Relaxed surfaces of NiTaPd (P4/nmm)

Miller indices refer to the conventional cell with roughly a = 3.2 Å, c = 8.2 Å. A slab's termination, or an adsorbate's site, needn't be the most stable one. Unless it was free, the lattice is the bulk crystal's, which may come from another functional.

A (001) slab (4 Ni, 4 Pd and 4 Ta atoms), relaxed in r2SCAN:
12
Lattice="3.2455 0 0 0 3.2455 0 0 0 29.705" pbc="T T F"
Pd 0.811 0.811 7.448
Ta 2.434 2.434 8.875
Ni 0.811 0.811 10.136
Ni 2.434 2.434 11.371
Ta 0.811 0.811 12.661
Pd 2.434 2.434 14.054
Pd 0.811 0.811 15.651
Ta 2.434 2.434 17.044
Ni 0.811 0.811 18.334
Ni 2.434 2.434 19.569
Ta 0.811 0.811 20.83
Pd 2.434 2.434 22.257

A (110) slab (10 Ni, 10 Pd and 10 Ta atoms), relaxed in r2SCAN:
30
Lattice="4.5898 0 0 0 8.2009 0 0 0 24.0796" pbc="T T F"
Pd 2.295 3.265 7.449
Pd 0 4.936 7.449
Ta 0 1.872 7.507
Ta 2.295 6.328 7.507
Ni 2.295 0.626 7.632
Ni 0 7.575 7.632
Ta 2.295 1.911 9.734
Pd 0 3.307 9.714
Pd 2.295 4.894 9.714
Ta 0 6.29 9.734
Ni 0 0.658 9.78
Ni 2.295 7.543 9.78
Ni 2.295 0.63 12.04
Ta 0 1.906 12.04
Pd 2.295 3.315 12.04
Pd 0 4.886 12.04
Ta 2.295 6.295 12.04
Ni 0 7.571 12.04
Ni 0 0.658 14.299
Ta 2.295 1.911 14.346
Ta 0 6.29 14.346
Ni 2.295 7.543 14.299
Pd 0 3.307 14.366
Pd 2.295 4.894 14.366
Ni 2.295 0.626 16.448
Ni 0 7.575 16.448
Ta 0 1.872 16.572
Pd 2.295 3.265 16.631
Pd 0 4.936 16.631
Ta 2.295 6.328 16.572

A (111) slab (10 Ni, 10 Pd and 10 Ta atoms), relaxed in r2SCAN:
30
Lattice="4.5898 0 0 2.2949 8.5159 0 0 0 25.5197" pbc="T T F"
Pd 4.59 3.88 7.573
Ta 2.295 5.258 7.944
Ni 4.59 6.37 8.37
Ni 2.295 7.547 8.714
Ta 2.295 0.289 8.908
Pd 4.59 1.594 9.166
Pd 2.295 3.154 9.505
Ta 4.59 4.522 10.048
Ni 2.295 5.719 10.406
Ni 4.59 6.983 10.792
Ta 2.295 8.213 11.083
Pd 2.295 1.046 11.427
Pd 4.59 2.541 11.841
Ta 2.295 3.886 12.213
Ni 4.59 5.122 12.605
Ni 2.295 6.343 12.915
Ta 4.59 7.58 13.307
Pd 4.59 0.409 13.679
Pd 2.295 1.904 14.093
Ta 4.59 3.253 14.437
Ni 2.295 4.483 14.728
Ni 4.59 5.747 15.114
Ta 2.295 6.944 15.472
Pd 4.59 8.312 16.014
Pd 4.59 1.356 16.354
Ta 2.295 2.661 16.612
Ni 4.59 3.919 16.806
Ni 2.295 5.096 17.15
Ta 4.59 6.208 17.576
Pd 2.295 7.586 17.947
